Relaxed structures from a DFT study of these cases:
- an O vacancy with added Se near the interface of amorphous SiO2 on amorphous InGaZnO4 (model 2)
- an O vacancy near the interface of amorphous SiO2 on amorphous InGaZnO4 (model 2)

They can include metastable forms and reference structures, such as a clean host or a free molecule. Learned potentials proposed many of the starting structures, and made any amorphous part.

A periodic cell (Ga20In20O149SeSi35Zn20, charge +4), relaxed in r2SCAN:
245
Lattice="11 0 0 0 11 0 0 0 26.7144" pbc="T T T"
O 4.745 3.215 0.024
In 8.433 5.864 0.125
In 0.019 9.03 0.052
Zn 9.038 1.192 0.205
O 7.018 1.53 0.185
O 3.518 9.013 0.153
Zn 10.762 3.54 0.562
O 7.234 4.026 0.594
O 6.686 6.941 0.768
Zn 5.892 0.22 0.883
O 6.76 9.513 0.91
O 9.74 10.562 1.018
Ga 2.576 10.479 1.078
Zn 2.678 7.52 1.221
O 9.729 7.814 1.28
Zn 2.375 2.501 1.686
O 3.951 6.184 1.714
O 4.259 0.026 1.769
O 9.619 2.424 1.837
O 1.468 9.155 1.827
O 1.077 4.044 1.978
O 9.138 5.336 2.105
O 1.651 0.797 2.187
In 8.433 9.186 2.241
Zn 10.57 0.674 2.448
Zn 10.723 6.59 2.351
In 7.912 3.426 2.554
In 5.722 6.611 2.599
O 1.501 6.812 2.953
O 3.414 3.194 3.121
In 2.812 5.176 3.154
O 6.65 1.964 3.35
Ga 4.637 10.181 3.394
O 7.483 7.597 3.452
O 9.014 10.763 3.511
O 6.785 5.032 3.639
Ga 1.704 8.559 3.628
In 0.033 3.502 3.678
O 3.61 8.678 3.719
Ga 8.526 5.964 3.827
O 6.435 10.119 3.775
Zn 4.86 2.307 3.969
O 0.163 1.53 4.213
Zn 1.978 0.79 4.252
Ga 7.378 0.631 4.413
O 9.17 4.028 4.375
O 10.077 6.759 4.431
O 3.933 0.521 4.465
O 4.453 6.15 4.465
O 0.98 9.94 4.649
O 1.534 4.577 5.02
Zn 6.974 8.604 5.136
Zn 10.1 10.894 5.143
Ga 5.802 5.072 5.319
Ga 3.784 7.612 5.486
O 8.703 1.229 5.622
O 4.665 3.528 5.604
O 1.864 7.698 5.583
Ga 2.808 3.507 5.951
In 0.324 6.243 6.023
O 5.108 8.889 5.99
O 2.333 1.709 6.122
O 6.736 6.704 6.123
O 8.451 9.493 6.087
O 6.261 0.896 6.181
In 9.048 3.171 6.337
O 7.12 4.201 6.415
In 4.43 10.918 6.441
Ga 1.194 9.379 6.486
O 10.986 10.834 6.897
O 9.665 5.226 7.024
O 4.032 6.595 7.144
Zn 6.144 2.652 7.176
Zn 7.904 0.336 7.275
Ga 0.892 1.373 7.282
O 10.879 2.878 7.319
Ga 7.875 5.79 7.266
O 2.78 9.841 7.262
Zn 5.651 7.636 7.531
O 0.032 8.311 7.617
Ga 9.228 8.852 7.591
O 2.785 3.935 7.741
O 8.035 2.208 8.097
O 1.138 6.053 8.246
Ga 2.977 5.696 8.298
O 8.517 7.334 8.347
Zn 0.076 4.401 8.439
O 4.538 0.594 8.498
Zn 3.353 2.305 8.658
O 8.449 10.105 8.78
O 1.678 1.198 8.938
O 5.453 3.091 8.927
O 7.027 5.517 8.976
O 5.512 8.744 9.02
In 3.646 9.716 9.155
Ga 0.716 7.699 9.337
O 2.58 7.879 9.748
Ga 8.595 2.666 9.774
Ga 5.663 4.663 9.832
Ga 8.628 6.181 9.841
O 9.395 4.41 9.917
O 3.883 5.46 9.985
O 10.04 1.586 10.143
Zn 9.835 10.686 10.056
In 5.335 1.389 10.349
Ga 0.84 2.003 10.345
O 1.233 3.841 10.348
In 7.093 9.046 10.265
O 0.208 9.31 10.439
O 10.514 6.785 10.542
O 3.591 2.506 10.606
O 3.54 10.603 11.046
O 7.333 2.202 11.089
Ga 2.957 4.141 11.229
Zn 10.844 4.928 11.184
Ga 3.565 7.131 11.241
O 7.95 7.249 11.194
O 6.131 10.675 11.328
O 8.692 9.899 11.544
O 5.991 4.809 11.62
In 1.643 10.095 11.739
O 5.303 7.784 11.776
O 1.066 1.141 11.93
In 9.767 8.202 12.112
O 2.533 5.847 12.23
In 7.669 0.547 12.475
O 2.861 8.442 12.491
In 4.634 9.644 12.643
Zn 6.624 3.434 12.756
In 6.698 6.45 12.795
O 3.371 3.434 12.924
Se 0.216 4.79 13.445
O 0.408 8.865 13.449
In 2.199 1.811 13.494
Zn 1.687 7.284 13.507
O 6.164 1.797 13.553
O 7.642 4.791 13.824
O 8.821 7.327 13.771
O 2.215 10.729 13.84
O 9.005 0.866 13.897
O 9.976 3.607 13.939
O 4.965 6.046 14.2
In 3.18 4.91 14.322
O 5.506 10.457 14.276
Si 1.062 9.885 14.625
Si 5.553 0.968 14.827
Si 8.747 4.209 14.875
O 6.66 7.748 14.928
O 4.034 1.546 15.141
O 8.649 9.555 15.101
Si 9.37 0.002 15.185
O 1.964 3.038 15.167
Si 8.279 8.004 15.152
O 10.982 10.863 15.242
O 2.209 6.538 15.265
Si 5.315 7.019 15.464
O 8.006 3.035 15.646
O 4.195 8.161 15.671
O 1.686 9.002 15.798
O 9.52 5.16 15.928
Si 3.193 2.569 16.106
O 6.374 1.162 16.212
O 4.059 3.978 16.237
Si 2.694 7.819 16.202
O 8.946 0.709 16.562
O 8.611 7.393 16.606
Si 7.795 1.817 16.688
O 5.432 6.122 16.804
Si 9.168 6.012 17.276
O 2.756 1.92 17.458
Si 4.794 4.797 17.488
O 2.711 7.634 17.77
O 5.89 3.838 18.106
O 8.107 5.148 18.125
O 7.943 2.409 18.175
O 10.397 6.359 18.248
O 0.533 0.821 18.432
O 3.674 5.077 18.586
Si 7.391 3.824 18.723
Si 1.8 1.807 18.753
O 1.27 3.256 19.217
Si 2.589 8.005 19.353
O 9.782 9.788 19.368
O 3.002 9.532 19.627
Si 10.734 0.088 19.65
O 2.8 1.169 19.847
Si 10.817 6.652 19.804
O 1.088 7.639 19.783
Si 3.795 5.501 20.168
O 3.587 7.09 20.215
O 7.424 3.841 20.323
O 9.807 1.173 20.435
O 0.136 5.232 20.532
Si 1.221 4.028 20.648
O 9.671 7.475 20.61
Si 2.507 10.753 20.574
O 5.268 5.23 20.695
Si 9.227 9.028 20.733
O 0.909 10.622 20.682
O 2.671 4.678 20.97
O 7.633 9.084 21.07
Si 6.451 4.467 21.459
O 0.934 2.902 21.782
Si 9.313 0.642 21.891
O 9.762 10.034 21.948
O 7.693 0.588 22.013
O 3.151 10.808 22.029
O 5.789 3.266 22.307
Si 7.146 10.062 22.296
O 7.237 5.534 22.353
O 5.553 9.934 22.356
O 9.998 1.57 23.019
Si 4.342 10.701 23.085
Si 0.437 2.301 23.19
O 9.567 5.018 23.427
O 8.794 7.448 23.428
O 4.915 1.117 23.613
Si 8.222 5.926 23.557
Si 5.29 2.674 23.696
O 7.734 9.755 23.794
O 1.374 1.252 24.039
O 3.925 3.406 24.242
O 0.457 3.513 24.252
O 0.905 6.042 24.287
Si 8.813 8.725 24.422
O 3.778 9.903 24.371
Si 10.749 4.923 24.499
O 6.458 2.952 24.806
O 3.212 7.317 24.826
O 10.249 9.269 24.877
O 7.543 5.694 24.987
Si 2.025 6.374 25.4
O 5.565 8.356 25.438
Si 3.974 8.651 25.351
Si 1.204 1.269 25.654
Si 3.443 3.549 25.766
O 8.148 8.21 25.846
O 2.687 4.961 25.978
O 10.221 4.944 26.062
O 10.79 1.835 26.22
O 2.383 2.349 26.299
O 1.517 10.808 26.285
Si 6.364 2.992 26.416
O 1.282 7.168 26.61
Si 6.698 8.274 26.551

A periodic cell (Ga20In20O149SeSi35Zn20), relaxed in r2SCAN:
245
Lattice="11 0 0 0 11 0 0 0 26.7144" pbc="T T T"
In 8.396 5.797 0.094
In 10.973 9.04 0.052
Zn 9.007 1.169 0.231
O 6.971 1.467 0.156
O 3.506 9.046 0.151
O 7.226 3.971 0.547
Zn 10.719 3.519 0.612
O 6.703 6.917 0.743
O 6.783 9.494 0.89
Zn 5.883 0.182 0.972
O 9.727 10.552 0.98
Ga 2.528 10.518 1.099
Zn 2.644 7.56 1.235
O 9.711 7.814 1.283
Zn 2.342 2.549 1.729
O 3.948 6.242 1.681
O 4.213 0.055 1.777
O 9.528 2.417 1.783
O 1.418 9.179 1.805
O 1.012 4.078 2.01
O 9.075 5.337 2.095
O 1.61 0.847 2.152
Zn 10.694 6.575 2.349
In 8.472 9.243 2.256
Zn 10.553 0.734 2.439
In 7.89 3.451 2.585
In 5.712 6.662 2.585
O 1.478 6.84 2.932
O 3.512 3.326 2.977
In 2.829 5.25 3.18
O 6.596 2.016 3.351
O 7.46 7.651 3.446
Ga 4.558 10.27 3.445
O 8.93 10.835 3.524
O 6.75 5.08 3.645
Ga 1.615 8.6 3.628
O 3.523 8.765 3.687
O 6.361 10.204 3.73
In 0.054 3.621 3.792
Ga 8.486 5.998 3.835
Zn 4.816 2.408 4.014
O 0.153 1.65 4.242
Zn 1.912 0.844 4.253
Ga 7.357 0.683 4.413
O 9.142 4.086 4.403
O 4.437 6.268 4.405
O 10.06 6.757 4.422
O 3.856 0.636 4.47
O 0.905 10.027 4.606
Zn 10.076 0.101 5.139
O 1.538 4.66 5.068
Zn 6.881 8.694 5.095
Ga 5.733 5.162 5.333
Ga 3.713 7.732 5.43
O 1.788 7.793 5.528
O 8.629 1.363 5.635
O 4.574 3.658 5.593
O 5.028 9.03 5.935
Ga 2.766 3.635 6.111
In 0.245 6.351 6.112
O 6.654 6.749 6.131
O 8.322 9.574 6.057
O 6.175 0.982 6.205
O 2.359 1.82 6.247
In 9.031 3.263 6.409
O 7.043 4.247 6.415
Ga 1.081 9.495 6.447
In 4.305 0.092 6.485
O 10.979 10.986 6.922
O 3.973 6.692 7.004
O 9.559 5.322 7.123
O 2.688 9.906 7.229
Zn 7.853 0.405 7.261
Zn 6.144 2.702 7.251
Ga 7.742 5.814 7.334
Ga 0.894 1.5 7.382
O 10.892 3.035 7.4
O 10.87 8.329 7.425
Zn 5.556 7.77 7.469
Ga 9.049 8.85 7.544
O 2.809 4.13 7.874
O 8.033 2.281 8.119
O 1.075 6.116 8.175
Ga 2.979 5.965 8.338
O 8.227 7.421 8.358
O 4.425 0.659 8.55
Zn 0.005 4.523 8.65
O 8.366 10.15 8.732
Zn 3.354 2.534 8.844
O 1.689 1.441 9.048
O 5.43 3.084 9.003
O 5.402 8.785 9.015
O 7.216 5.269 9.083
In 3.518 9.759 9.139
Ga 0.67 7.834 9.217
O 2.592 7.768 9.529
Ga 8.579 2.703 9.799
O 4.204 5.777 9.766
Ga 8.741 6.209 9.833
Ga 5.68 4.661 9.926
Zn 9.853 10.618 9.923
O 0.521 9.61 9.983
O 9.976 1.543 10.125
O 9.484 4.379 10.137
O 10.365 7.089 10.269
In 7.019 8.979 10.261
In 5.263 1.365 10.41
Ga 0.716 2.018 10.465
O 3.699 2.7 10.829
O 1.056 3.839 10.784
O 3.495 10.665 11.011
O 7.361 2.177 11.126
Ga 3.765 7.125 11.059
O 7.896 7.181 11.166
O 6.089 10.658 11.3
O 8.719 9.837 11.423
Ga 2.734 3.963 11.651
In 1.574 10.191 11.702
O 5.959 4.771 11.761
O 5.346 7.905 11.791
Zn 10.505 4.459 11.88
O 0.925 1.169 12.058
O 3.114 5.726 12.222
In 9.638 8.132 12.212
O 2.778 8.35 12.23
In 7.638 0.423 12.445
Zn 6.898 3.393 12.726
In 4.44 9.698 12.679
In 6.715 6.465 12.77
Zn 1.761 7.062 13.169
O 0.281 9.282 13.2
O 2.587 3.469 13.417
Se 10.69 6.181 13.433
O 6.208 1.803 13.531
O 10.2 3.185 13.627
O 8.036 4.67 13.694
O 8.021 7.806 13.789
O 2.431 10.615 13.777
In 0.995 2.063 13.904
O 8.884 0.434 13.976
O 5.581 10.434 14.185
In 3.603 5.045 14.263
O 5.349 6.293 14.43
Si 1.147 9.92 14.446
Si 9.12 3.886 14.66
Si 5.606 0.933 14.781
O 0.177 0.071 15.102
O 2.386 6.485 15.123
O 4.157 1.528 15.223
Si 9.545 10.842 15.28
Si 8.197 8.042 15.382
O 8.176 2.842 15.466
O 1.491 8.868 15.615
O 9.186 9.298 15.569
O 1.668 2.497 15.735
O 4.118 8.311 15.691
Si 5.363 7.275 15.764
O 9.899 4.618 15.919
O 6.677 8.161 15.956
O 6.53 0.994 16.124
Si 3.189 2.409 16.147
Si 2.611 7.798 16.051
O 3.935 3.964 16.159
O 8.83 6.882 16.281
O 9.136 0.658 16.607
Si 7.913 1.706 16.574
O 5.121 6.211 16.968
Si 9.411 5.631 17.091
Si 4.665 4.743 17.444
O 2.545 7.588 17.635
O 3.18 1.945 17.682
O 5.902 3.869 17.918
O 8.264 4.949 18.004
O 7.89 2.305 18.073
O 10.53 6.156 18.142
O 0.751 0.779 18.408
Si 7.375 3.74 18.581
O 3.61 4.851 18.636
Si 2.018 1.774 18.787
Si 2.559 7.937 19.21
O 1.388 3.188 19.25
O 9.866 9.774 19.256
O 2.98 9.466 19.501
Si 10.847 0.057 19.561
Si 10.832 6.543 19.696
O 1.103 7.534 19.76
O 2.882 1.097 19.983
O 3.623 7.047 20.021
Si 3.781 5.455 20.141
O 7.339 3.788 20.19
O 9.908 1.14 20.343
O 9.664 7.423 20.422
O 0.114 5.149 20.497
Si 9.275 8.989 20.598
O 0.945 10.53 20.645
Si 2.543 10.626 20.552
Si 1.247 3.991 20.651
O 5.25 5.234 20.703
O 2.645 4.734 21.026
O 7.681 9.058 20.956
Si 6.457 4.429 21.388
Si 9.38 0.594 21.787
O 0.973 2.866 21.781
O 9.803 9.98 21.831
O 7.758 0.548 21.889
O 3.171 10.521 22.007
Si 7.223 10.023 22.213
O 5.798 3.248 22.266
O 7.307 5.455 22.269
O 5.63 9.896 22.309
O 10.029 1.517 22.939
Si 4.389 10.618 23.039
Si 0.451 2.267 23.18
O 4.871 1.101 23.444
O 9.598 4.99 23.401
O 8.782 7.405 23.355
Si 8.235 5.877 23.522
Si 5.275 2.64 23.644
O 7.822 9.737 23.703
O 1.373 1.224 24.031
O 3.917 3.369 24.205
O 0.457 3.486 24.226
O 0.919 6.013 24.281
Si 8.851 8.668 24.37
O 3.873 9.904 24.38
Si 10.758 4.898 24.497
O 6.438 2.858 24.765
O 3.198 7.343 24.812
O 10.293 9.166 24.823
O 7.543 5.641 24.933
Si 2.029 6.379 25.4
Si 3.984 8.651 25.38
O 5.565 8.312 25.451
Si 1.191 1.271 25.657
Si 3.438 3.533 25.737
O 8.146 8.19 25.783
O 2.72 4.965 25.935
O 10.219 4.913 26.048
O 10.772 1.838 26.194
O 2.363 2.364 26.267
O 1.518 10.809 26.259
Si 6.352 2.931 26.387
Si 6.726 8.257 26.542
O 1.275 7.158 26.598
O 4.742 3.194 26.686

A periodic cell (Ga20In20O149SeSi35Zn20, charge +1, net moment 1 μB), relaxed in r2SCAN:
245
Lattice="11 0 0 0 11 0 0 0 26.7144" pbc="T T T"
O 4.78 3.077 0.023
In 8.384 5.717 0.028
O 1.349 6.987 0.045
In 0.036 9.083 0.036
Zn 9.013 1.132 0.242
O 7.02 1.399 0.215
O 3.567 9.083 0.156
Zn 10.716 3.43 0.565
O 7.253 3.931 0.566
O 6.75 6.883 0.701
O 6.914 9.46 0.89
O 9.801 10.555 0.987
Zn 5.955 0.102 1.061
Ga 2.569 10.553 1.11
Zn 2.779 7.643 1.3
O 9.868 7.803 1.253
Zn 2.337 2.619 1.706
Zn 0.051 6.317 1.693
O 4.045 6.284 1.716
O 4.249 0.062 1.801
O 9.546 2.404 1.777
O 1.483 9.188 1.802
O 0.978 4.177 1.916
O 9.17 5.362 2.04
O 1.636 0.896 2.122
In 8.629 9.211 2.248
Zn 10.588 0.765 2.448
In 7.979 3.517 2.624
In 5.833 6.693 2.585
O 3.439 3.357 3.041
O 1.467 6.812 2.955
In 2.932 5.34 3.238
O 6.638 2.085 3.328
O 7.559 7.709 3.408
Ga 4.57 10.273 3.477
O 8.971 10.858 3.511
Ga 1.573 8.571 3.633
O 6.888 5.157 3.662
O 3.519 8.774 3.679
O 6.385 10.255 3.712
In 0.166 3.678 3.775
Ga 8.703 6.113 3.767
Zn 4.85 2.442 3.965
Zn 1.947 0.858 4.222
O 0.209 1.706 4.233
Ga 7.399 0.734 4.362
O 9.284 4.198 4.417
O 4.542 6.328 4.426
O 3.884 0.674 4.462
O 0.921 10.053 4.589
O 10.007 6.981 4.673
Zn 10.097 0.16 5.127
O 1.62 4.705 5.064
Zn 6.961 8.742 5.064
Ga 5.858 5.237 5.327
Ga 3.755 7.792 5.422
O 1.834 7.839 5.537
O 8.658 1.472 5.576
O 4.682 3.704 5.554
O 5.064 9.102 5.9
Ga 2.864 3.645 6.038
In 0.3 6.383 6.131
O 8.355 9.668 6.061
O 6.188 1.052 6.193
O 2.391 1.857 6.219
O 6.732 6.874 6.164
In 9.089 3.364 6.422
Ga 1.123 9.549 6.434
In 4.336 0.141 6.477
O 7.106 4.36 6.471
O 0.009 0.052 6.899
O 4.046 6.767 7.016
Zn 7.873 0.48 7.188
Zn 6.156 2.785 7.218
O 2.726 9.955 7.235
Ga 0.898 1.599 7.328
O 9.583 5.399 7.27
Ga 7.79 5.948 7.385
O 10.922 3.146 7.487
Zn 5.592 7.885 7.458
O 10.933 8.414 7.488
Ga 9.123 8.937 7.521
O 2.943 4.11 7.805
O 8.034 2.325 8.067
O 1.219 6.182 8.096
Ga 3.058 5.912 8.255
O 8.283 7.589 8.477
O 4.449 0.725 8.565
O 8.427 10.269 8.691
Zn 3.372 2.522 8.798
Zn 10.957 4.727 8.782
O 1.713 1.401 8.986
O 5.518 3.128 9.036
O 5.41 8.884 9.018
O 7.106 5.528 9.122
Ga 0.704 7.836 9.223
In 3.516 9.855 9.16
O 2.593 7.919 9.638
Ga 8.52 2.686 9.759
O 4.077 5.748 9.824
Ga 5.638 4.729 9.915
Zn 9.926 10.687 9.88
Ga 8.673 6.263 9.958
O 10.525 6.617 10.024
O 9.97 1.6 10.085
In 7.147 9.09 10.083
O 0.415 9.498 10.156
O 9.223 4.345 10.289
In 5.24 1.427 10.434
Ga 0.736 2.045 10.352
O 0.972 3.877 10.7
O 3.653 2.791 10.784
O 7.339 2.16 11.131
Ga 3.636 7.186 11.073
O 3.445 10.771 11.053
O 7.934 7.385 11.274
O 6.096 10.661 11.283
O 8.729 10.026 11.374
Ga 2.677 4.111 11.534
O 5.955 4.808 11.761
O 5.252 7.866 11.774
In 1.529 10.223 11.804
Zn 10.307 4.087 11.9
O 0.858 1.194 11.954
O 2.968 5.856 12.231
O 2.753 8.535 12.389
In 7.633 0.489 12.452
In 4.549 9.717 12.538
Se 10.64 6.356 12.552
Zn 6.891 3.419 12.687
In 6.589 6.518 12.738
In 9.28 8.583 12.73
O 2.538 3.584 13.301
Zn 1.615 7.305 13.273
O 0.237 9.227 13.405
O 6.217 1.783 13.483
O 10.264 3.099 13.606
In 1.18 2.047 13.82
O 8.058 4.46 13.802
O 1.976 0.024 14.011
O 7.998 7.456 14.021
O 8.491 10.425 14.016
O 5.269 10.517 14.237
In 3.421 5.153 14.271
O 5.22 6.332 14.454
Si 5.395 1.043 14.701
Si 9.182 3.714 14.708
Si 0.88 10.069 14.675
O 3.974 1.774 14.985
O 2.142 6.625 15.077
O 10.704 10.958 15.348
O 8.499 2.489 15.547
Si 9.192 10.379 15.479
Si 8.053 7.708 15.634
O 1.581 2.75 15.681
O 3.982 8.35 15.696
O 9.954 4.647 15.822
Si 5.214 7.316 15.791
O 1.435 9.05 15.782
O 9.222 8.8 15.863
O 6.547 8.178 15.998
O 6.211 1.259 16.079
Si 3.093 2.55 16.095
Si 2.478 7.876 16.088
O 3.887 4.065 16.192
Si 7.704 1.543 16.604
O 8.352 6.465 16.584
O 8.471 0.134 16.676
O 4.939 6.309 17.024
Si 9.458 5.435 17.164
Si 4.772 4.764 17.429
O 3.129 1.88 17.543
O 6.215 4.095 17.557
O 2.429 7.522 17.637
O 7.683 2.086 18.115
O 10.562 6.218 18.061
O 8.726 4.463 18.211
O 0.738 0.746 18.375
Si 7.413 3.609 18.554
Si 2.029 1.722 18.719
O 3.959 4.594 18.788
O 1.434 3.147 19.197
Si 2.555 7.863 19.213
O 9.912 9.732 19.245
O 2.997 9.384 19.503
Si 10.872 0.025 19.562
Si 10.836 6.503 19.66
O 1.13 7.452 19.829
O 2.943 1.033 19.863
O 3.675 6.945 19.894
O 7.066 3.738 20.101
Si 3.84 5.384 20.212
O 9.922 1.102 20.335
O 0.067 5.067 20.397
O 9.665 7.379 20.379
Si 2.594 10.596 20.511
Si 1.229 3.944 20.596
Si 9.303 8.95 20.582
O 0.995 10.534 20.634
O 7.713 9.023 20.947
O 2.591 4.733 20.984
O 5.178 5.286 21.059
Si 6.44 4.379 21.446
O 0.975 2.825 21.739
Si 9.408 0.552 21.786
O 9.847 9.94 21.811
O 7.788 0.502 21.896
O 3.248 10.554 21.954
O 7.484 5.332 22.183
Si 7.262 9.973 22.218
O 5.894 3.151 22.329
O 5.673 9.823 22.323
O 10.06 1.482 22.931
Si 4.428 10.557 23.032
Si 0.486 2.231 23.157
O 8.838 7.365 23.308
O 9.736 4.99 23.376
O 4.941 1.008 23.513
Si 8.338 5.821 23.463
Si 5.35 2.548 23.697
O 7.887 9.689 23.697
O 1.405 1.177 24.005
O 3.987 3.288 24.234
O 0.534 3.446 24.214
Si 8.919 8.611 24.345
O 3.837 9.794 24.315
O 1.033 5.969 24.366
Si 10.854 4.867 24.503
O 6.499 2.776 24.825
O 7.604 5.556 24.848
O 10.364 9.105 24.801
O 3.273 7.269 24.956
Si 4.04 8.632 25.4
Si 2.126 6.278 25.516
O 5.635 8.364 25.457
Si 1.213 1.224 25.63
Si 3.503 3.431 25.763
O 8.215 8.108 25.75
O 2.814 4.864 26.007
O 10.268 4.882 26.042
O 10.785 1.782 26.155
O 1.546 10.768 26.249
O 2.388 2.295 26.263
Si 6.395 2.848 26.442
Si 6.81 8.244 26.53

A periodic cell (Ga20In20O149SeSi35Zn20, charge +2), relaxed in r2SCAN:
245
Lattice="11 0 0 0 11 0 0 0 26.7144" pbc="T T T"
O 4.798 3.156 0.018
In 0.043 9.024 0.02
In 8.456 5.778 0.056
O 3.576 9.039 0.138
Zn 9.076 1.161 0.232
O 7.052 1.457 0.216
Zn 10.806 3.502 0.58
O 7.284 3.966 0.563
O 6.752 6.888 0.723
Zn 5.936 0.132 0.924
O 6.863 9.464 0.881
O 9.8 10.54 0.973
Ga 2.592 10.504 1.076
Zn 2.723 7.562 1.228
O 9.789 7.804 1.264
Zn 2.418 2.541 1.719
O 4.009 6.235 1.707
O 4.277 0.041 1.764
O 9.635 2.432 1.822
O 1.494 9.165 1.802
O 1.094 4.089 1.987
O 1.675 0.837 2.142
O 9.142 5.344 2.094
In 8.553 9.224 2.229
Zn 10.784 6.546 2.281
Zn 10.633 0.709 2.415
In 7.963 3.465 2.576
In 5.787 6.653 2.577
O 1.522 6.831 2.967
O 3.49 3.285 3.094
In 2.873 5.243 3.17
O 6.668 2.039 3.353
O 7.521 7.656 3.44
Ga 4.615 10.26 3.428
O 8.996 10.815 3.513
Ga 1.673 8.596 3.616
In 0.087 3.581 3.722
O 6.826 5.093 3.671
O 3.582 8.754 3.707
Ga 8.567 6.022 3.823
O 6.414 10.199 3.752
Zn 4.896 2.395 4.017
Zn 1.984 0.834 4.207
O 0.225 1.635 4.262
Ga 7.437 0.678 4.354
O 9.22 4.107 4.419
O 4.503 6.255 4.439
O 3.917 0.625 4.457
O 10.103 6.799 4.464
O 0.972 10.014 4.609
Zn 10.137 0.101 5.117
O 1.569 4.648 5.068
Zn 6.939 8.693 5.091
Ga 5.817 5.183 5.346
Ga 3.772 7.723 5.435
O 8.672 1.364 5.61
O 4.676 3.644 5.635
O 1.848 7.787 5.571
Ga 2.833 3.602 6.025
O 5.07 9.027 5.961
In 0.323 6.314 6.077
O 8.371 9.565 6.084
O 6.194 1 6.214
O 2.417 1.799 6.233
O 6.734 6.816 6.187
In 9.067 3.273 6.391
Ga 1.158 9.493 6.439
In 4.348 0.081 6.465
O 7.111 4.307 6.468
O 0.013 10.968 6.916
O 4.034 6.695 7.054
Zn 7.859 0.409 7.199
Zn 6.131 2.738 7.215
O 9.626 5.341 7.197
Ga 0.918 1.507 7.314
O 2.737 9.929 7.266
O 10.899 3.028 7.448
Ga 7.816 5.874 7.364
Zn 5.583 7.809 7.499
O 10.967 8.366 7.521
Ga 9.16 8.891 7.548
O 2.819 4.075 7.809
O 8.016 2.286 8.073
O 1.156 6.163 8.224
Ga 3.015 5.861 8.279
O 8.411 7.471 8.487
O 4.473 0.703 8.564
Zn 0.025 4.563 8.654
O 8.442 10.207 8.713
Zn 3.37 2.494 8.773
O 1.714 1.365 8.993
O 5.478 3.111 9.029
O 7.05 5.51 9.096
O 5.436 8.824 9.057
Ga 0.778 7.881 9.231
In 3.563 9.855 9.174
Ga 8.523 2.699 9.74
O 2.637 7.934 9.65
Ga 5.6 4.705 9.912
O 4.009 5.69 9.869
Zn 9.942 10.703 9.88
Ga 8.593 6.231 9.953
O 9.974 1.626 10.098
In 7.15 9.102 10.131
O 9.276 4.402 10.194
O 0.447 9.523 10.177
Ga 0.755 2.054 10.347
O 10.552 6.78 10.316
In 5.208 1.423 10.452
O 0.97 3.9 10.66
O 3.616 2.788 10.778
O 7.355 2.207 11.129
Ga 3.667 7.199 11.092
O 3.494 10.807 11.064
O 7.929 7.373 11.278
O 6.122 10.677 11.297
O 8.749 10.049 11.384
Ga 2.692 4.163 11.5
O 5.941 4.825 11.746
O 5.278 7.868 11.812
In 1.571 10.279 11.816
Zn 10.316 4.095 11.867
O 0.837 1.222 11.961
Se 10.68 6.495 12.122
O 2.934 5.907 12.246
In 7.654 0.54 12.442
O 2.778 8.586 12.367
In 4.581 9.73 12.565
Zn 6.851 3.437 12.69
In 6.616 6.497 12.777
In 9.267 8.653 12.792
Zn 1.603 7.389 13.242
O 2.504 3.633 13.265
O 6.19 1.798 13.455
O 0.263 9.157 13.47
O 10.266 3.197 13.586
O 8.045 4.526 13.745
In 1.182 2.086 13.817
O 1.956 0.037 13.988
O 8.081 7.424 14.038
O 8.483 10.447 14.009
In 3.365 5.184 14.286
O 5.248 10.551 14.268
O 5.204 6.32 14.446
Si 5.371 1.087 14.699
Si 9.161 3.793 14.685
Si 0.883 10.088 14.7
O 3.948 1.823 14.967
O 2.05 6.683 15.033
O 10.692 10.996 15.316
O 8.481 2.561 15.512
Si 9.181 10.423 15.483
Si 8.052 7.738 15.65
O 3.951 8.336 15.647
O 1.574 2.82 15.661
O 9.918 4.745 15.786
Si 5.2 7.325 15.77
O 1.446 9.123 15.844
O 6.528 8.209 15.918
O 9.204 8.849 15.875
O 6.197 1.34 16.061
Si 3.08 2.595 16.097
Si 2.449 7.898 16.088
O 3.876 4.108 16.193
O 8.455 0.205 16.648
Si 7.691 1.616 16.588
O 8.323 6.524 16.639
O 4.947 6.345 17.022
Si 9.447 5.485 17.175
Si 4.772 4.801 17.436
O 3.102 1.901 17.528
O 6.218 4.136 17.555
O 2.434 7.507 17.625
O 7.68 2.132 18.103
O 10.566 6.25 18.057
O 8.734 4.484 18.2
O 0.722 0.767 18.371
Si 7.412 3.651 18.561
Si 2.015 1.738 18.721
O 3.955 4.62 18.787
O 1.431 3.166 19.198
Si 2.554 7.877 19.205
O 9.899 9.752 19.241
O 2.993 9.402 19.476
Si 10.864 0.04 19.563
Si 10.835 6.524 19.666
O 2.94 1.044 19.85
O 1.128 7.474 19.821
O 3.675 6.966 19.889
O 7.073 3.785 20.105
Si 3.833 5.407 20.217
O 9.923 1.118 20.345
O 0.063 5.084 20.392
O 9.66 7.397 20.376
Si 2.592 10.605 20.5
Si 1.224 3.961 20.601
Si 9.296 8.968 20.582
O 0.994 10.54 20.621
O 7.707 9.043 20.947
O 2.584 4.755 20.983
O 5.171 5.311 21.06
Si 6.43 4.403 21.457
O 0.977 2.838 21.741
Si 9.415 0.563 21.797
O 9.848 9.949 21.811
O 7.795 0.519 21.91
O 3.24 10.561 21.946
O 7.453 5.351 22.224
Si 7.257 9.992 22.218
O 5.877 3.16 22.312
O 5.666 9.86 22.315
O 10.079 1.48 22.945
Si 4.419 10.584 23.027
Si 0.501 2.239 23.163
O 8.84 7.364 23.328
O 9.711 4.971 23.382
O 4.913 1.04 23.515
Si 8.329 5.824 23.493
Si 5.335 2.576 23.69
O 7.87 9.69 23.699
O 1.429 1.195 24.016
O 3.986 3.335 24.235
O 0.541 3.452 24.219
O 1.016 5.98 24.295
Si 8.908 8.622 24.349
O 3.851 9.824 24.322
Si 10.85 4.871 24.491
O 6.495 2.802 24.81
O 10.348 9.129 24.803
O 7.62 5.577 24.896
O 3.298 7.27 24.857
Si 2.108 6.332 25.431
O 5.637 8.343 25.433
Si 4.043 8.621 25.364
Si 1.246 1.244 25.641
Si 3.502 3.493 25.762
O 8.213 8.127 25.768
O 2.775 4.915 25.986
O 10.29 4.893 26.039
O 10.831 1.818 26.192
O 2.426 2.317 26.279
O 1.561 10.779 26.25
Si 6.411 2.904 26.424
Si 6.792 8.232 26.523
O 1.345 7.125 26.62
